Relaxed structures: Fm-3m TiN(100) on Ia-3 Pr2O3(100)

13 cells of TiN(100) on 1 of Pr2O3(100), with [05-1] along [001]; the film is strained by +3.9% and +3.9% in the plane and −1.4% along its normal. The learned potential PET-MAD placed the film on the substrate, for up to three pairs of terminations. DFT then relaxed up to 6 Å on each side of the interface, with the rest of the substrate held and the rest of the film rigid, and the same atoms of each slab alone.

The interface (78 N, 96 O, 64 Pr and 78 Ti atoms), relaxed in r2SCAN+rVV10:
316
Lattice="11.216 0 0 0 11.216 0 0 0 50.4" pbc="T T F"
O 1.601 1.501 6.83
O 4.033 9.737 6.834
Pr 0.566 2.927 7.947
Pr 2.809 0.007 8.038
Pr 5.058 8.305 7.95
Pr 8.416 5.614 8.467
O 9.799 3.868 9.126
O 7.042 7.368 9.12
O 4.223 1.483 9.397
O 1.639 4.339 9.373
O 3.98 6.884 9.371
O 1.393 9.741 9.389
O 1.151 1.519 9.733
O 4.458 9.701 9.739
O 7.068 4.445 9.778
O 9.766 6.784 9.777
Pr 2.883 2.855 10.712
Pr 2.723 8.367 10.708
Pr 5.409 0.249 10.831
Pr 0.091 5.287 10.78
Pr 5.514 5.934 10.782
Pr 0.196 10.975 10.828
Pr 8.449 2.919 10.871
Pr 8.376 8.306 10.871
O 9.941 1.387 11.984
O 4.42 4.256 12.024
O 1.194 6.965 12.023
O 6.885 9.829 11.985
O 6.956 1.651 12.23
O 9.872 9.568 12.229
O 3.939 1.216 12.33
O 9.525 4.353 12.273
O 7.309 6.864 12.271
O 1.662 10.008 12.328
O 1.365 3.948 12.423
O 4.246 7.276 12.42
Pr 8.409 0.002 13.27
Pr 2.805 5.61 13.342
Pr 5.272 2.804 13.674
Pr 10.88 2.804 13.674
Pr 0.336 8.412 13.674
Pr 5.944 8.412 13.674
Pr 2.804 0 14.01
Pr 8.412 5.608 14.01
O 1.365 1.673 14.901
O 6.973 3.935 14.901
O 9.851 7.281 14.901
O 4.243 9.543 14.901
O 9.543 1.227 15.04
O 3.935 4.381 15.04
O 1.673 6.835 15.04
O 7.281 9.989 15.04
O 4.381 1.365 15.347
O 9.989 4.243 15.347
O 6.835 6.973 15.347
O 1.227 9.851 15.347
Pr 0 0.336 16.478
Pr 2.804 2.804 16.478
Pr 8.412 2.804 16.478
Pr 5.608 5.272 16.478
Pr 0 5.944 16.478
Pr 2.804 8.412 16.478
Pr 8.412 8.412 16.478
Pr 5.608 10.88 16.478
O 6.835 1.365 17.609
O 1.227 4.243 17.609
O 4.381 6.973 17.609
O 9.989 9.851 17.609
O 1.673 1.227 17.917
O 7.281 4.381 17.917
O 9.543 6.835 17.917
O 3.935 9.989 17.917
O 9.851 1.673 18.055
O 4.243 3.935 18.055
O 1.365 7.281 18.055
O 6.973 9.543 18.055
Pr 8.412 0 18.946
Pr 2.804 5.608 18.946
Pr 0.336 2.804 19.282
Pr 5.944 2.804 19.282
Pr 5.272 8.412 19.282
Pr 10.88 8.412 19.282
Pr 2.804 0 19.618
Pr 8.412 5.608 19.618
O 4.243 1.673 20.509
O 9.851 3.935 20.509
O 6.973 7.281 20.509
O 1.365 9.543 20.509
O 7.281 1.227 20.648
O 1.673 4.381 20.648
O 3.935 6.835 20.648
O 9.543 9.989 20.648
O 1.227 1.365 20.955
O 6.835 4.243 20.955
O 9.989 6.973 20.955
O 4.381 9.851 20.955
Pr 5.608 0.336 22.086
Pr 2.804 2.804 22.086
Pr 8.412 2.804 22.086
Pr 0 5.272 22.086
Pr 5.608 5.944 22.086
Pr 2.804 8.412 22.086
Pr 8.412 8.412 22.086
Pr 0 10.88 22.086
O 9.989 1.365 23.217
O 4.381 4.243 23.217
O 1.227 6.973 23.217
O 6.835 9.851 23.217
O 3.935 1.227 23.525
O 9.543 4.381 23.525
O 7.281 6.835 23.525
O 1.673 9.989 23.525
O 6.973 1.673 23.663
O 1.365 3.935 23.663
O 4.243 7.281 23.663
O 9.851 9.543 23.663
Pr 8.412 0 24.554
Pr 2.804 5.608 24.554
Pr 5.306 2.792 24.906
Pr 10.894 2.801 24.896
Pr 0.304 8.425 24.907
Pr 5.934 8.414 24.898
Pr 8.414 5.609 25.207
Pr 2.807 -0.001 25.303
O 6.992 3.945 26.121
O 9.837 7.271 26.123
O 9.555 1.228 26.228
O 7.275 9.986 26.23
O 1.359 1.66 26.291
O 3.935 4.366 26.279
O 1.676 6.85 26.279
O 4.257 9.556 26.294
O 10.063 4.284 26.525
O 6.766 6.934 26.528
O 4.382 1.371 26.592
O 1.234 9.844 26.593
Pr 11.042 0.326 27.713
Pr 2.852 2.933 27.657
Pr 2.766 8.28 27.657
Pr 5.793 10.891 27.717
Pr 8.533 2.921 27.801
Pr 5.671 5.261 27.754
Pr 11.159 5.954 27.755
Pr 8.299 8.295 27.806
O 6.937 1.432 28.685
O 1.477 4.476 28.725
O 4.138 6.737 28.726
O 9.898 9.786 28.686
O 9.813 1.593 29.171
O 7.215 4.292 29.195
O 9.622 6.928 29.199
O 7.026 9.629 29.175
O 4.237 3.784 29.393
O 1.382 7.429 29.392
Pr 2.806 5.605 30.112
Pr 8.426 0.002 30.178
Pr 6.048 2.791 30.385
Pr 10.796 8.431 30.384
O 6.244 0.537 31.141
O 10.628 10.693 31.133
Ti 6.226 0.359 32.91
Ti 10.656 10.873 32.9
N 8.444 0.009 33.019
N 6.695 2.703 33.021
N 4.961 5.197 33.038
N 0.713 6.036 33.034
N 10.191 8.532 33.02
N 4.088 0.887 33.114
N 11.037 1.761 33.098
N 2.41 3.478 33.07
N 9.31 4.327 33.087
N 7.579 6.906 33.087
N 3.263 7.757 33.072
N 5.851 9.472 33.1
N 1.584 10.347 33.112
Ti 1.974 1.289 33.241
Ti 8.928 2.249 33.219
Ti 0.279 3.88 33.236
Ti 7.148 4.834 33.241
Ti 9.737 6.397 33.242
Ti 5.396 7.354 33.236
Ti 7.961 8.984 33.221
Ti 3.699 9.942 33.241
Ti 4.468 3.051 33.278
Ti 2.84 5.618 33.319
Ti 1.204 8.183 33.275
Ti 8.444 0.009 35.133
N 6.297 0.44 35.144
N 10.592 10.794 35.142
Ti 4.184 0.867 35.21
N 1.971 1.297 35.184
Ti 11.014 1.667 35.205
N 8.87 2.167 35.159
Ti 6.695 2.547 35.154
N 4.554 3.023 35.204
Ti 2.393 3.458 35.23
N 0.245 3.88 35.183
Ti 9.303 4.319 35.212
N 7.149 4.754 35.183
Ti 5.003 5.176 35.214
N 2.837 5.617 35.231
Ti 0.671 6.059 35.211
N 9.74 6.479 35.183
Ti 7.586 6.913 35.213
N 5.428 7.353 35.184
Ti 3.279 7.777 35.23
N 1.119 8.211 35.203
Ti 10.195 8.687 35.154
N 8.019 9.067 35.16
Ti 5.874 9.565 35.207
N 3.701 9.936 35.184
Ti 1.488 10.366 35.209
Ti 8.879 2.16 37.24
Ti 8.013 9.074 37.241
N 8.445 0.009 37.261
Ti 6.302 0.437 37.289
N 4.139 0.87 37.288
Ti 1.95 1.298 37.26
N 11.027 1.727 37.286
N 6.72 2.593 37.269
Ti 4.572 3.02 37.261
N 2.403 3.458 37.299
Ti 0.242 3.893 37.261
N 9.305 4.32 37.291
Ti 7.154 4.765 37.258
N 4.996 5.184 37.294
Ti 2.837 5.617 37.278
N 0.679 6.05 37.293
Ti 9.737 6.469 37.258
N 7.585 6.914 37.291
Ti 5.432 7.341 37.261
N 3.27 7.777 37.299
Ti 1.101 8.214 37.26
N 10.17 8.64 37.269
N 5.863 9.506 37.287
Ti 3.724 9.936 37.26
N 1.535 10.364 37.287
Ti 10.588 10.796 37.289
N 6.291 0.442 39.336
N 1.977 1.304 39.336
N 8.879 2.167 39.336
N 4.565 3.03 39.336
N 0.251 3.893 39.336
N 7.153 4.755 39.336
N 2.84 5.618 39.336
N 9.742 6.481 39.336
N 5.428 7.344 39.336
N 1.114 8.206 39.336
N 8.016 9.069 39.336
N 3.702 9.932 39.336
N 10.604 10.795 39.336
Ti 8.444 0.009 39.357
Ti 4.13 0.872 39.357
Ti 11.032 1.734 39.357
Ti 6.718 2.597 39.357
Ti 2.404 3.46 39.357
Ti 9.306 4.323 39.357
Ti 4.992 5.186 39.357
Ti 0.679 6.048 39.357
Ti 7.581 6.911 39.357
Ti 3.267 7.774 39.357
Ti 10.169 8.637 39.357
Ti 5.855 9.499 39.357
Ti 1.541 10.362 39.357
N 8.447 0.011 41.436
Ti 6.289 0.442 41.416
N 4.133 0.874 41.436
Ti 1.975 1.304 41.416
N 11.036 1.737 41.436
Ti 8.877 2.167 41.416
N 6.722 2.599 41.436
Ti 4.564 3.03 41.416
N 2.408 3.462 41.436
Ti 0.25 3.893 41.416
N 9.31 4.325 41.436
Ti 7.152 4.755 41.416
N 4.996 5.188 41.436
Ti 2.838 5.618 41.416
N 0.682 6.05 41.436
Ti 9.74 6.481 41.416
N 7.585 6.913 41.436
Ti 5.426 7.344 41.416
N 3.271 7.776 41.436
Ti 1.112 8.207 41.416
N 10.173 8.639 41.436
Ti 8.015 9.069 41.416
N 5.859 9.502 41.436
Ti 3.701 9.932 41.416
N 1.545 10.364 41.436
Ti 10.603 10.795 41.416
Ti 8.448 0.011 43.381
Ti 4.134 0.874 43.381
Ti 11.036 1.737 43.381
Ti 6.722 2.6 43.381
Ti 2.408 3.462 43.381
Ti 9.31 4.325 43.381
Ti 4.997 5.188 43.381
Ti 0.683 6.051 43.381
Ti 7.585 6.913 43.381
Ti 3.271 7.776 43.381
Ti 10.173 8.639 43.381
Ti 5.859 9.502 43.381
Ti 1.546 10.364 43.381
N 6.292 0.44 43.528
N 1.978 1.303 43.528
N 8.88 2.166 43.528
N 4.566 3.029 43.528
N 0.252 3.891 43.528
N 7.154 4.754 43.528
N 2.841 5.617 43.528
N 9.743 6.48 43.528
N 5.429 7.342 43.528
N 1.115 8.205 43.528
N 8.017 9.068 43.528
N 3.703 9.931 43.528
N 10.605 10.794 43.528

The strained slab of Fm-3m TiN(100) alone (78 N and 78 Ti atoms), relaxed in r2SCAN+rVV10:
156
Lattice="11.216 0 0 0 11.216 0 0 0 24" pbc="T T F"
N 8.45 0.012 6.777
N 4.136 0.874 6.777
N 11.038 1.737 6.777
N 6.724 2.6 6.777
N 2.41 3.463 6.777
N 9.313 4.325 6.777
N 4.999 5.188 6.777
N 0.685 6.051 6.777
N 7.587 6.914 6.777
N 3.273 7.777 6.777
N 10.175 8.639 6.777
N 5.861 9.502 6.777
N 1.548 10.365 6.777
Ti 6.293 0.442 6.923
Ti 1.979 1.305 6.923
Ti 8.881 2.167 6.923
Ti 4.567 3.03 6.923
Ti 0.253 3.893 6.923
Ti 7.155 4.756 6.923
Ti 2.842 5.619 6.923
Ti 9.744 6.481 6.923
Ti 5.43 7.344 6.923
Ti 1.116 8.207 6.923
Ti 8.018 9.07 6.923
Ti 3.704 9.932 6.923
Ti 10.607 10.795 6.923
Ti 8.45 0.011 8.894
N 6.293 0.443 8.87
Ti 4.136 0.874 8.894
N 1.979 1.306 8.87
Ti 11.038 1.737 8.894
N 8.881 2.168 8.87
Ti 6.724 2.6 8.894
N 4.567 3.031 8.87
Ti 2.41 3.462 8.894
N 0.253 3.894 8.87
Ti 9.312 4.325 8.894
N 7.156 4.757 8.87
Ti 4.998 5.188 8.894
N 2.842 5.619 8.87
Ti 0.685 6.051 8.894
N 9.744 6.482 8.87
Ti 7.587 6.914 8.894
N 5.43 7.345 8.87
Ti 3.273 7.776 8.894
N 1.116 8.208 8.87
Ti 10.175 8.639 8.894
N 8.018 9.07 8.87
Ti 5.861 9.502 8.894
N 3.704 9.933 8.87
Ti 1.547 10.365 8.894
N 10.607 10.796 8.87
N 8.45 0.012 10.983
Ti 6.293 0.443 10.952
N 4.136 0.874 10.983
Ti 1.979 1.306 10.952
N 11.038 1.737 10.983
Ti 8.881 2.169 10.952
N 6.724 2.6 10.983
Ti 4.567 3.031 10.952
N 2.411 3.463 10.983
Ti 0.253 3.894 10.952
N 9.313 4.325 10.983
Ti 7.156 4.757 10.952
N 4.999 5.188 10.983
Ti 2.842 5.62 10.952
N 0.685 6.051 10.983
Ti 9.744 6.483 10.952
N 7.587 6.914 10.983
Ti 5.43 7.345 10.952
N 3.273 7.777 10.983
Ti 1.116 8.208 10.952
N 10.175 8.639 10.983
Ti 8.018 9.071 10.952
N 5.862 9.502 10.983
Ti 3.704 9.934 10.952
N 1.548 10.365 10.983
Ti 10.607 10.796 10.952
Ti 8.448 0.012 13.05
N 6.295 0.444 13.029
Ti 4.134 0.874 13.05
N 1.982 1.307 13.029
Ti 11.037 1.737 13.05
N 8.884 2.17 13.029
Ti 6.723 2.6 13.05
N 4.57 3.033 13.029
Ti 2.409 3.463 13.05
N 0.256 3.895 13.029
Ti 9.311 4.325 13.05
N 7.158 4.758 13.029
Ti 4.997 5.188 13.05
N 2.844 5.621 13.029
Ti 0.683 6.051 13.05
N 9.746 6.484 13.029
Ti 7.585 6.914 13.05
N 5.433 7.346 13.029
Ti 3.272 7.777 13.05
N 1.119 8.209 13.029
Ti 10.174 8.639 13.05
N 8.021 9.072 13.029
Ti 5.86 9.502 13.05
N 3.707 9.935 13.029
Ti 1.546 10.365 13.05
N 10.609 10.798 13.029
N 8.452 0.014 15.129
Ti 6.294 0.445 15.11
N 4.138 0.877 15.129
Ti 1.98 1.307 15.11
N 11.04 1.739 15.129
Ti 8.882 2.17 15.11
N 6.726 2.602 15.129
Ti 4.568 3.033 15.11
N 2.413 3.465 15.129
Ti 0.254 3.895 15.11
N 9.315 4.328 15.129
Ti 7.156 4.758 15.11
N 5.001 5.19 15.129
Ti 2.843 5.621 15.11
N 0.687 6.053 15.129
Ti 9.745 6.484 15.11
N 7.589 6.916 15.129
Ti 5.431 7.347 15.11
N 3.275 7.779 15.129
Ti 1.117 8.209 15.11
N 10.177 8.642 15.129
Ti 8.019 9.072 15.11
N 5.864 9.504 15.129
Ti 3.705 9.935 15.11
N 1.55 10.367 15.129
Ti 10.607 10.798 15.11
Ti 8.452 0.014 17.074
Ti 4.138 0.877 17.074
Ti 11.041 1.74 17.074
Ti 6.727 2.602 17.074
Ti 2.413 3.465 17.074
Ti 9.315 4.328 17.074
Ti 5.001 5.191 17.074
Ti 0.687 6.053 17.074
Ti 7.589 6.916 17.074
Ti 3.276 7.779 17.074
Ti 10.178 8.642 17.074
Ti 5.864 9.505 17.074
Ti 1.55 10.367 17.074
N 6.296 0.443 17.221
N 1.982 1.306 17.221
N 8.884 2.169 17.221
N 4.571 3.031 17.221
N 0.257 3.894 17.221
N 7.159 4.757 17.221
N 2.845 5.62 17.221
N 9.747 6.483 17.221
N 5.433 7.345 17.221
N 1.12 8.208 17.221
N 8.022 9.071 17.221
N 3.708 9.934 17.221
N 10.61 10.796 17.221

The interface (78 N, 96 O, 64 Pr and 78 Ti atoms), relaxed in r2SCAN+rVV10:
316
Lattice="11.216 0 0 0 11.216 0 0 0 50.4" pbc="T T F"
O 1.799 1.524 6.854
Pr 0.659 2.997 7.959
Pr 5.096 8.176 8.058
Pr 2.752 0.167 8.305
Pr 8.448 5.589 8.557
O 6.895 7.386 9.045
O 9.906 3.889 9.078
O 4.202 1.545 9.423
O 4.031 6.943 9.369
O 1.453 9.72 9.367
O 4.571 9.81 9.362
O 1.657 4.301 9.451
O 1.17 1.422 9.655
O 7.137 4.376 9.836
O 9.678 6.871 9.847
O 8.242 0.109 10.203
Pr 5.766 0.36 10.703
Pr 8.566 2.602 10.726
Pr 8.255 8.626 10.746
Pr 11.179 10.902 10.745
Pr 0.035 5.313 10.842
Pr 2.762 8.471 10.815
Pr 2.853 2.781 10.864
Pr 5.607 5.872 10.864
O 4.397 4.262 12.011
O 1.262 7.02 11.97
O 10.134 1.336 12.077
O 6.666 9.855 12.072
O 9.546 4.286 12.234
O 7.302 6.941 12.205
O 4.038 1.174 12.327
O 9.814 9.493 12.306
O 1.587 10.039 12.283
O 7.018 1.764 12.366
O 1.375 3.999 12.445
O 4.249 7.276 12.37
Pr 8.398 0.019 13.254
Pr 2.816 5.629 13.344
Pr 5.272 2.804 13.672
Pr 10.88 2.804 13.672
Pr 0.336 8.412 13.672
Pr 5.944 8.412 13.672
Pr 2.804 0 14.008
Pr 8.412 5.608 14.008
O 1.365 1.673 14.899
O 6.973 3.935 14.899
O 9.851 7.281 14.899
O 4.243 9.543 14.899
O 9.543 1.227 15.037
O 3.935 4.381 15.037
O 1.673 6.835 15.037
O 7.281 9.989 15.037
O 4.381 1.365 15.345
O 9.989 4.243 15.345
O 6.835 6.973 15.345
O 1.227 9.851 15.345
Pr 0 0.336 16.476
Pr 2.804 2.804 16.476
Pr 8.412 2.804 16.476
Pr 5.608 5.272 16.476
Pr 0 5.944 16.476
Pr 2.804 8.412 16.476
Pr 8.412 8.412 16.476
Pr 5.608 10.88 16.476
O 6.835 1.365 17.607
O 1.227 4.243 17.607
O 4.381 6.973 17.607
O 9.989 9.851 17.607
O 1.673 1.227 17.914
O 7.281 4.381 17.914
O 9.543 6.835 17.914
O 3.935 9.989 17.914
O 9.851 1.673 18.053
O 4.243 3.935 18.053
O 1.365 7.281 18.053
O 6.973 9.543 18.053
Pr 8.412 0 18.944
Pr 2.804 5.608 18.944
Pr 0.336 2.804 19.28
Pr 5.944 2.804 19.28
Pr 5.272 8.412 19.28
Pr 10.88 8.412 19.28
Pr 2.804 0 19.616
Pr 8.412 5.608 19.616
O 4.243 1.673 20.507
O 9.851 3.935 20.507
O 6.973 7.281 20.507
O 1.365 9.543 20.507
O 7.281 1.227 20.645
O 1.673 4.381 20.645
O 3.935 6.835 20.645
O 9.543 9.989 20.645
O 1.227 1.365 20.953
O 6.835 4.243 20.953
O 9.989 6.973 20.953
O 4.381 9.851 20.953
Pr 5.608 0.336 22.084
Pr 2.804 2.804 22.084
Pr 8.412 2.804 22.084
Pr 0 5.272 22.084
Pr 5.608 5.944 22.084
Pr 2.804 8.412 22.084
Pr 8.412 8.412 22.084
Pr 0 10.88 22.084
O 9.989 1.365 23.215
O 4.381 4.243 23.215
O 1.227 6.973 23.215
O 6.835 9.851 23.215
O 3.935 1.227 23.522
O 9.543 4.381 23.522
O 7.281 6.835 23.522
O 1.673 9.989 23.522
O 6.973 1.673 23.661
O 1.365 3.935 23.661
O 4.243 7.281 23.661
O 9.851 9.543 23.661
Pr 8.412 0 24.552
Pr 2.804 5.608 24.552
Pr 5.318 2.804 24.86
Pr 10.904 2.8 24.884
Pr 0.305 8.397 24.89
Pr 5.927 8.445 24.885
Pr 8.402 5.614 25.201
Pr 2.826 11.196 25.29
O 6.988 3.943 26.125
O 9.804 7.258 26.113
O 4.234 9.503 26.13
O 9.602 1.204 26.248
O 1.4 1.694 26.268
O 3.925 4.318 26.302
O 1.647 6.876 26.278
O 7.225 10.018 26.262
O 4.523 1.396 26.512
O 6.772 6.949 26.519
O 1.116 9.87 26.495
O 10.01 4.227 26.557
Pr 11.19 0.344 27.703
Pr 2.95 2.771 27.691
Pr 8.487 2.836 27.712
Pr 5.618 5.317 27.67
Pr 11.192 5.938 27.671
Pr 8.256 8.379 27.725
Pr 2.741 8.593 27.768
Pr 5.486 10.876 27.846
O 3.245 10.766 28.536
O 1.524 4.422 28.651
O 4.118 6.82 28.673
O 9.913 9.827 28.686
O 6.824 1.367 29.057
O 7.236 4.34 29.126
O 9.584 6.922 29.122
O 9.803 1.592 29.153
O 7.035 9.651 29.277
O 4.284 3.838 29.403
O 1.34 7.407 29.408
Pr 2.8 5.642 29.982
Pr 8.524 11.177 30.095
Pr 10.754 8.359 30.295
Pr 6.103 3.004 30.378
O 10.71 10.631 31.137
Ti 10.742 10.723 32.87
N 6.775 2.459 32.973
N 5.056 5.008 33.017
N 0.793 5.862 33.023
N 3.346 7.583 33.039
N 10.258 8.377 32.999
N 8.466 11.084 32.976
N 4.204 0.708 33.051
N 11.122 1.597 33.089
N 2.494 3.293 33.059
N 9.385 4.158 33.057
N 7.654 6.734 33.064
N 5.928 9.323 33.065
N 1.663 10.184 33.092
Ti 6.317 0.228 33.2
Ti 2.074 1.123 33.203
Ti 8.983 2.073 33.189
Ti 4.556 2.848 33.247
Ti 0.35 3.707 33.202
Ti 7.249 4.667 33.216
Ti 9.832 6.237 33.204
Ti 5.465 7.191 33.193
Ti 1.279 8.006 33.222
Ti 8.026 8.83 33.18
Ti 3.785 9.778 33.194
Ti 2.919 5.419 33.269
N 6.372 0.265 35.14
N 8.951 1.995 35.136
Ti 6.786 2.43 35.137
N 9.825 6.309 35.147
N 5.503 7.175 35.15
Ti 10.266 8.52 35.121
N 8.098 8.894 35.13
N 3.777 9.761 35.147
N 10.675 10.623 35.119
Ti 8.571 11.043 35.123
Ti 4.211 0.697 35.186
N 2.048 1.124 35.154
Ti 11.096 1.505 35.179
N 4.635 2.85 35.179
Ti 2.484 3.284 35.199
N 0.328 3.713 35.151
Ti 9.383 4.143 35.182
N 7.233 4.588 35.16
Ti 5.082 5.005 35.178
N 2.915 5.443 35.19
Ti 0.758 5.889 35.178
Ti 7.665 6.743 35.178
Ti 3.353 7.603 35.187
N 1.195 8.036 35.16
Ti 5.947 9.329 35.176
Ti 1.552 10.19 35.175
Ti 6.369 0.265 37.223
Ti 2.049 1.123 37.228
Ti 8.955 1.994 37.217
N 6.797 2.425 37.249
Ti 4.648 2.847 37.235
Ti 0.319 3.723 37.233
Ti 7.238 4.581 37.228
Ti 2.909 5.445 37.243
Ti 9.82 6.298 37.226
Ti 5.507 7.179 37.23
Ti 1.183 8.036 37.226
N 10.248 8.47 37.238
Ti 8.093 8.901 37.213
Ti 3.796 9.757 37.232
N 8.528 11.053 37.236
N 4.209 0.696 37.264
N 11.109 1.555 37.258
N 2.483 3.284 37.27
N 9.387 4.148 37.262
N 5.074 5.012 37.262
N 0.758 5.876 37.262
N 7.663 6.739 37.26
N 3.349 7.602 37.265
N 5.938 9.328 37.26
N 1.615 10.189 37.257
Ti 10.664 10.623 37.262
N 6.369 0.268 39.306
Ti 4.208 0.698 39.327
N 2.055 1.131 39.306
Ti 11.11 1.561 39.327
N 8.957 1.994 39.306
Ti 6.796 2.424 39.327
N 4.644 2.857 39.306
Ti 2.483 3.287 39.327
N 0.33 3.719 39.306
Ti 9.385 4.149 39.327
N 7.232 4.582 39.306
Ti 5.071 5.012 39.327
N 2.918 5.445 39.306
Ti 0.757 5.875 39.327
N 9.82 6.308 39.306
Ti 7.659 6.738 39.327
N 5.506 7.17 39.306
Ti 3.345 7.6 39.327
N 1.192 8.033 39.306
Ti 10.248 8.463 39.327
N 8.095 8.896 39.306
Ti 5.934 9.326 39.327
N 3.781 9.759 39.306
Ti 1.62 10.189 39.327
N 10.683 10.621 39.306
Ti 8.522 11.051 39.327
Ti 6.367 0.268 41.387
N 4.212 0.701 41.406
Ti 2.054 1.131 41.387
N 11.114 1.563 41.406
Ti 8.956 1.994 41.387
N 6.8 2.426 41.406
Ti 4.642 2.857 41.387
N 2.486 3.289 41.406
Ti 0.328 3.719 41.387
N 9.388 4.152 41.406
Ti 7.23 4.582 41.387
N 5.074 5.014 41.406
Ti 2.916 5.445 41.387
N 0.761 5.877 41.406
Ti 9.818 6.308 41.387
N 7.663 6.74 41.406
Ti 5.505 7.17 41.387
N 3.349 7.603 41.406
Ti 1.191 8.033 41.387
N 10.251 8.465 41.406
Ti 8.093 8.896 41.387
N 5.937 9.328 41.406
Ti 3.779 9.759 41.387
N 1.623 10.191 41.406
Ti 10.681 10.622 41.387
N 8.526 11.054 41.406
Ti 4.212 0.701 43.351
Ti 11.114 1.563 43.351
Ti 6.8 2.426 43.351
Ti 2.487 3.289 43.351
Ti 9.389 4.152 43.351
Ti 5.075 5.015 43.351
Ti 0.761 5.877 43.351
Ti 7.663 6.74 43.351
Ti 3.349 7.603 43.351
Ti 10.252 8.466 43.351
Ti 5.938 9.328 43.351
Ti 1.624 10.191 43.351
Ti 8.526 11.054 43.351
N 6.37 0.267 43.498
N 2.056 1.13 43.498
N 8.958 1.993 43.498
N 4.644 2.855 43.498
N 0.331 3.718 43.498
N 7.233 4.581 43.498
N 2.919 5.444 43.498
N 9.821 6.306 43.498
N 5.507 7.169 43.498
N 1.193 8.032 43.498
N 8.095 8.895 43.498
N 3.782 9.758 43.498
N 10.684 10.62 43.498
